Relaxed structures: I4/mmm WSi2(110) on F-43m AlSb(111)B

4 cells of WSi2(110) on 4 of AlSb(111)B, with [1-1-1] along [10-1]; the film is strained by −3.1% and −3.8% in the plane and +0.8% along its normal. The learned potential PET-MAD placed the film on the substrate, for up to three pairs of terminations. DFT then relaxed up to 6 Å on each side of the interface, with the rest of the substrate held and the rest of the film rigid, and the same atoms of each slab alone.

The interface (28 Al, 28 Sb, 48 Si and 24 W atoms), relaxed in r2SCAN+rVV10:
128
Lattice="8.7189 0 0 4.3594 7.5508 0 0 0 50.4" pbc="T T F"
Sb 4.366 0.295 7.327
Sb 2.45 3.615 7.326
Sb 6.287 3.62 7.327
Al 8.725 2.696 7.369
Al 6.704 6.192 7.367
Al 10.739 6.187 7.374
Sb 4.363 7.543 7.46
Al 4.37 0.004 10.014
Al 2.187 3.78 10.012
Al 6.548 3.781 10.012
Al 0.009 0.005 10.168
Sb 2.207 1.273 10.977
Sb 6.532 1.274 10.976
Sb 4.367 5.019 10.976
Sb 8.728 5.04 10.954
Al 2.18 1.258 13.631
Al 6.539 1.258 13.631
Al 4.359 5.034 13.631
Al 8.719 5.034 13.631
Sb 4.359 2.517 14.521
Sb 8.719 2.517 14.521
Sb 6.539 6.292 14.521
Sb 10.899 6.292 14.521
Al 4.359 2.517 17.191
Al 8.719 2.517 17.191
Al 6.539 6.292 17.191
Al 10.899 6.292 17.191
Sb 0 0 18.08
Sb 4.359 0 18.08
Sb 2.18 3.775 18.08
Sb 6.539 3.775 18.08
Al 0 0 20.75
Al 4.359 0 20.75
Al 2.18 3.775 20.75
Al 6.539 3.775 20.75
Sb 2.18 1.258 21.64
Sb 6.539 1.258 21.64
Sb 4.359 5.034 21.64
Sb 8.719 5.034 21.64
Al 2.18 1.258 24.309
Al 6.539 1.258 24.309
Al 4.359 5.034 24.309
Al 8.719 5.034 24.309
Sb 4.357 2.52 25.204
Sb 8.707 2.51 25.181
Sb 6.558 6.303 25.181
Sb 10.9 6.288 25.204
Al 8.727 2.526 27.818
Al 6.928 6.522 27.796
Al 4.34 2.657 27.869
Al 11.01 6.195 27.868
Sb 6.42 4.108 28.789
Sb 4.584 7.277 28.791
Sb 10.823 3.725 28.888
Sb 4.659 0.168 28.951
Al 7.192 1.633 29.643
Si 1.983 1.127 31.563
Si 4.109 2.381 31.604
Si 8.561 2.417 31.574
W 6.324 3.63 31.595
Si 4.146 4.902 31.586
Si 8.513 4.918 31.563
Si 10.662 6.131 31.604
Si 6.311 6.153 31.601
W 12.852 7.424 31.596
Si 6.241 1.078 31.731
W 10.697 3.651 31.677
W 8.475 7.403 31.684
Si 0.858 0.487 33.855
Si 5.199 0.476 33.921
W 3.035 1.745 33.922
W 7.398 1.746 33.885
Si 5.214 3.005 33.874
Si 9.58 3.006 33.889
Si 3.043 4.265 33.888
Si 7.397 4.263 33.854
W 5.216 5.52 33.918
W 9.575 5.519 33.922
Si 7.385 6.772 33.9
Si 11.756 6.776 33.874
Si 1.945 1.115 36.19
Si 6.309 1.117 36.194
Si 4.123 2.373 36.192
Si 8.483 2.372 36.191
W 6.306 3.628 36.18
W 10.664 3.631 36.188
Si 4.128 4.892 36.192
Si 8.485 4.889 36.19
Si 6.301 6.146 36.192
Si 10.663 6.146 36.192
W 8.483 7.406 36.191
W 12.842 7.41 36.18
Si 0.855 0.483 38.474
Si 5.215 0.483 38.474
W 3.034 1.744 38.474
W 7.394 1.744 38.474
Si 5.216 3.002 38.474
Si 9.575 3.002 38.474
Si 3.035 4.258 38.474
Si 7.394 4.258 38.474
W 5.214 5.519 38.474
W 9.574 5.519 38.474
Si 7.396 6.777 38.474
Si 11.755 6.777 38.474
W 6.306 3.633 40.7
W 10.665 3.633 40.7
W 8.486 7.408 40.7
W 12.845 7.408 40.7
Si 1.94 1.112 40.779
Si 6.299 1.112 40.779
Si 4.133 2.377 40.778
Si 8.493 2.377 40.778
Si 4.119 4.887 40.779
Si 8.479 4.887 40.779
Si 6.313 6.152 40.778
Si 10.672 6.152 40.778
W 3.038 1.739 42.931
W 7.397 1.739 42.931
W 5.217 5.514 42.931
W 9.577 5.514 42.931
Si 0.837 0.473 43.131
Si 5.197 0.473 43.131
Si 5.234 3.009 43.132
Si 9.594 3.009 43.132
Si 3.017 4.248 43.131
Si 7.376 4.248 43.131
Si 7.414 6.785 43.132
Si 11.774 6.785 43.132

The slab of F-43m AlSb(111)B alone (28 Al and 28 Sb atoms), relaxed in r2SCAN+rVV10:
56
Lattice="8.7189 0 0 4.3594 7.5508 0 0 0 35.84" pbc="T T F"
Sb 4.366 0.295 6.708
Sb 2.45 3.615 6.706
Sb 6.287 3.62 6.708
Al 6.704 6.192 6.748
Al 8.725 2.696 6.75
Al 10.739 6.187 6.754
Sb 4.363 7.543 6.841
Al 4.37 0.004 9.394
Al 2.187 3.78 9.392
Al 6.548 3.781 9.393
Al 0.009 0.005 9.549
Sb 8.728 5.04 10.334
Sb 2.207 1.273 10.358
Sb 6.532 1.274 10.357
Sb 4.367 5.019 10.357
Al 2.18 1.258 13.012
Al 6.539 1.258 13.012
Al 4.359 5.034 13.012
Al 8.719 5.034 13.012
Sb 4.359 2.517 13.902
Sb 8.719 2.517 13.902
Sb 6.539 6.292 13.902
Sb 10.899 6.292 13.902
Al 4.359 2.517 16.571
Al 8.719 2.517 16.571
Al 6.539 6.292 16.571
Al 10.899 6.292 16.571
Sb 0 0 17.461
Sb 4.359 0 17.461
Sb 2.18 3.775 17.461
Sb 6.539 3.775 17.461
Al 0 0 20.131
Al 4.359 0 20.131
Al 2.18 3.775 20.131
Al 6.539 3.775 20.131
Sb 2.18 1.258 21.02
Sb 6.539 1.258 21.02
Sb 4.359 5.034 21.02
Sb 8.719 5.034 21.02
Al 2.18 1.258 23.69
Al 6.539 1.258 23.69
Al 4.359 5.034 23.69
Al 8.719 5.034 23.69
Sb 4.36 2.51 24.518
Sb 6.546 6.296 24.515
Sb 10.893 6.297 24.518
Sb 8.722 2.52 24.742
Al 4.362 2.339 27.155
Al 6.687 6.381 27.153
Al 10.746 6.384 27.155
Al 8.72 2.523 27.516
Sb 2.287 3.838 28.079
Sb 6.44 3.832 28.088
Sb 4.357 7.443 28.087
Sb 8.716 7.549 28.434
Al 4.364 5.042 29.26

The strained slab of I4/mmm WSi2(110) alone (48 Si and 24 W atoms), relaxed in r2SCAN+rVV10:
72
Lattice="8.7189 0 0 4.3594 7.5508 0 0 0 25.6" pbc="T T F"
Si 1.971 1.127 7.008
Si 6.33 1.127 7.008
Si 4.141 2.381 7.008
Si 8.5 2.381 7.008
Si 4.151 4.903 7.008
Si 8.51 4.903 7.008
Si 6.32 6.156 7.008
Si 10.68 6.156 7.008
W 6.326 3.642 7.169
W 10.685 3.642 7.169
W 8.505 7.417 7.169
W 12.865 7.417 7.169
Si 0.872 0.493 9.335
Si 5.232 0.493 9.335
Si 5.239 3.015 9.335
Si 9.599 3.015 9.335
Si 3.052 4.269 9.335
Si 7.411 4.269 9.335
Si 7.419 6.79 9.335
Si 11.779 6.79 9.335
W 3.056 1.754 9.385
W 7.415 1.754 9.385
W 5.236 5.53 9.385
W 9.595 5.53 9.385
Si 1.965 1.124 11.644
Si 6.324 1.124 11.644
Si 4.146 2.383 11.644
Si 8.505 2.383 11.644
W 6.325 3.642 11.649
W 10.684 3.641 11.649
Si 4.144 4.899 11.644
Si 8.504 4.899 11.644
Si 6.326 6.159 11.644
Si 10.685 6.159 11.644
W 8.505 7.417 11.649
W 12.864 7.417 11.649
Si 0.875 0.493 13.935
Si 5.235 0.493 13.935
W 3.055 1.754 13.935
W 7.414 1.754 13.935
Si 5.236 3.011 13.935
Si 9.595 3.011 13.935
Si 3.055 4.268 13.935
Si 7.415 4.268 13.935
W 5.234 5.529 13.935
W 9.594 5.529 13.935
Si 7.416 6.787 13.935
Si 11.775 6.787 13.935
Si 1.96 1.121 16.241
Si 6.319 1.121 16.241
Si 4.153 2.386 16.239
Si 8.513 2.386 16.239
W 6.326 3.643 16.161
W 10.686 3.643 16.161
Si 4.139 4.897 16.241
Si 8.499 4.897 16.241
Si 6.333 6.162 16.239
Si 10.693 6.162 16.239
W 8.506 7.418 16.161
W 12.865 7.418 16.161
W 3.058 1.749 18.392
W 7.417 1.749 18.392
W 5.237 5.524 18.392
W 9.597 5.524 18.392
Si 0.858 0.482 18.592
Si 5.217 0.482 18.592
Si 5.255 3.019 18.593
Si 9.614 3.019 18.593
Si 3.037 4.258 18.592
Si 7.397 4.258 18.592
Si 7.434 6.794 18.593
Si 11.794 6.794 18.593

The interface (28 Al, 28 Sb, 48 Si and 24 W atoms), relaxed in r2SCAN+rVV10:
128
Lattice="8.7189 0 0 4.3594 7.5508 0 0 0 50.4" pbc="T T F"
Sb 10.894 6.284 6.6
Al 10.907 4.047 8.301
Al 8.963 7.416 8.298
Al 12.833 7.406 8.286
Sb 2.177 1.253 8.822
Al 6.552 3.776 9.227
Sb 6.549 1.225 9.522
Sb 4.342 5.051 9.523
Sb 8.759 5.056 9.522
Al 2.178 1.259 11.786
Al 6.54 1.268 12.158
Al 4.369 5.029 12.159
Al 8.71 5.028 12.159
Sb 4.359 2.517 12.938
Sb 8.719 2.517 12.938
Sb 6.539 6.292 12.938
Sb 10.899 6.292 12.938
Al 4.359 2.517 15.608
Al 8.719 2.517 15.608
Al 6.539 6.292 15.608
Al 10.899 6.292 15.608
Sb 0 0 16.498
Sb 4.359 0 16.498
Sb 2.18 3.775 16.498
Sb 6.539 3.775 16.498
Al 0 0 19.167
Al 4.359 0 19.167
Al 2.18 3.775 19.167
Al 6.539 3.775 19.167
Sb 2.18 1.258 20.057
Sb 6.539 1.258 20.057
Sb 4.359 5.034 20.057
Sb 8.719 5.034 20.057
Al 2.18 1.258 22.727
Al 6.539 1.258 22.727
Al 4.359 5.034 22.727
Al 8.719 5.034 22.727
Sb 4.359 2.517 23.617
Sb 8.719 2.517 23.617
Sb 6.539 6.292 23.617
Sb 10.899 6.292 23.617
Al 4.389 2.521 26.286
Al 8.723 2.507 26.251
Al 6.588 6.28 26.294
Al 10.918 6.437 26.315
Sb 10.879 3.868 27.067
Sb 6.572 3.744 27.231
Sb 0.101 0.032 27.253
Sb 4.333 0.06 27.289
Sb 9.661 3.959 29.695
Al 1.182 0.115 29.848
Al 3.639 1.176 29.843
Sb 6.729 0.132 29.904
Al 7.141 2.887 29.855
Sb 4.357 3.995 29.947
Al 7.658 5.931 30.08
Si 2.151 1.46 31.993
W 4.372 0.155 32.223
Si 8.7 2.687 32.208
W 10.909 3.949 32.221
W 6.513 3.982 32.207
Si 6.471 6.508 32.218
W 8.674 0.21 32.258
Si 6.518 1.489 32.265
Si 4.349 2.632 32.263
Si 8.737 5.207 32.287
Si 4.333 5.296 32.254
Si 10.892 6.421 32.254
Si 1.085 0.835 34.477
Si 5.436 0.811 34.509
W 3.265 2.076 34.51
W 7.616 2.091 34.52
Si 5.441 3.343 34.505
Si 9.81 3.326 34.494
Si 3.263 4.593 34.515
Si 7.612 4.602 34.516
W 9.802 5.843 34.536
W 5.44 5.864 34.52
Si 7.622 7.112 34.494
Si 11.976 7.119 34.521
W 4.35 0.192 36.793
W 8.711 0.196 36.79
Si 2.173 1.452 36.809
Si 6.532 1.455 36.813
Si 4.345 2.706 36.798
Si 8.707 2.709 36.809
W 6.528 3.97 36.795
W 10.89 3.967 36.792
Si 4.353 5.23 36.818
Si 8.712 5.227 36.815
Si 6.527 6.487 36.81
Si 10.888 6.484 36.82
Si 1.08 0.823 39.09
Si 5.44 0.823 39.09
W 3.259 2.083 39.09
W 7.619 2.083 39.09
Si 5.441 3.341 39.09
Si 9.8 3.341 39.09
Si 3.26 4.598 39.09
Si 7.619 4.598 39.09
W 5.439 5.859 39.09
W 9.798 5.859 39.09
Si 7.62 7.117 39.09
Si 11.98 7.117 39.09
W 4.351 0.197 41.316
W 8.71 0.197 41.316
W 6.531 3.973 41.316
W 10.89 3.973 41.316
Si 2.164 1.451 41.395
Si 6.524 1.451 41.395
Si 4.358 2.716 41.394
Si 8.717 2.716 41.394
Si 4.344 5.227 41.395
Si 8.703 5.227 41.395
Si 6.538 6.491 41.394
Si 10.897 6.491 41.394
W 3.262 2.079 43.546
W 7.622 2.079 43.546
W 5.442 5.854 43.546
W 9.802 5.854 43.546
Si 1.062 0.812 43.747
Si 5.422 0.812 43.747
Si 5.459 3.349 43.748
Si 9.819 3.349 43.748
Si 3.242 4.588 43.747
Si 7.601 4.588 43.747
Si 7.639 7.124 43.748
Si 11.998 7.124 43.748

The slab of F-43m AlSb(111)B alone (28 Al and 28 Sb atoms), relaxed in r2SCAN+rVV10:
56
Lattice="8.7189 0 0 4.3594 7.5508 0 0 0 38.4" pbc="T T F"
Sb 10.894 6.284 6.993
Al 10.907 4.047 8.694
Al 8.963 7.416 8.691
Al 12.833 7.406 8.68
Sb 2.177 1.253 9.215
Al 6.552 3.776 9.62
Sb 6.549 1.225 9.915
Sb 4.342 5.051 9.916
Sb 8.759 5.056 9.915
Al 2.178 1.259 12.179
Al 6.54 1.268 12.551
Al 4.369 5.029 12.552
Al 8.71 5.028 12.552
Sb 4.359 2.517 13.331
Sb 8.719 2.517 13.331
Sb 6.539 6.292 13.331
Sb 10.899 6.292 13.331
Al 4.359 2.517 16.001
Al 8.719 2.517 16.001
Al 6.539 6.292 16.001
Al 10.899 6.292 16.001
Sb 0 0 16.891
Sb 4.359 0 16.891
Sb 2.18 3.775 16.891
Sb 6.539 3.775 16.891
Al 0 0 19.56
Al 4.359 0 19.56
Al 2.18 3.775 19.56
Al 6.539 3.775 19.56
Sb 2.18 1.258 20.45
Sb 6.539 1.258 20.45
Sb 4.359 5.034 20.45
Sb 8.719 5.034 20.45
Al 2.18 1.258 23.12
Al 6.539 1.258 23.12
Al 4.359 5.034 23.12
Al 8.719 5.034 23.12
Sb 4.359 2.517 24.009
Sb 8.719 2.517 24.009
Sb 6.539 6.292 24.009
Sb 10.899 6.292 24.009
Al 4.368 2.524 26.674
Al 8.7 2.526 26.674
Al 6.535 6.276 26.674
Al 10.894 6.292 26.703
Sb 6.534 3.776 27.522
Sb 0.03 0.02 27.58
Sb 4.322 0.019 27.582
Sb 2.175 3.737 27.583
Al 6.528 3.777 30.162
Al 10.89 4.43 30.158
Al 9.28 7.226 30.158
Al 12.498 7.224 30.152
Sb 6.537 1.35 31.363
Sb 4.429 4.998 31.362
Sb 8.63 4.989 31.369
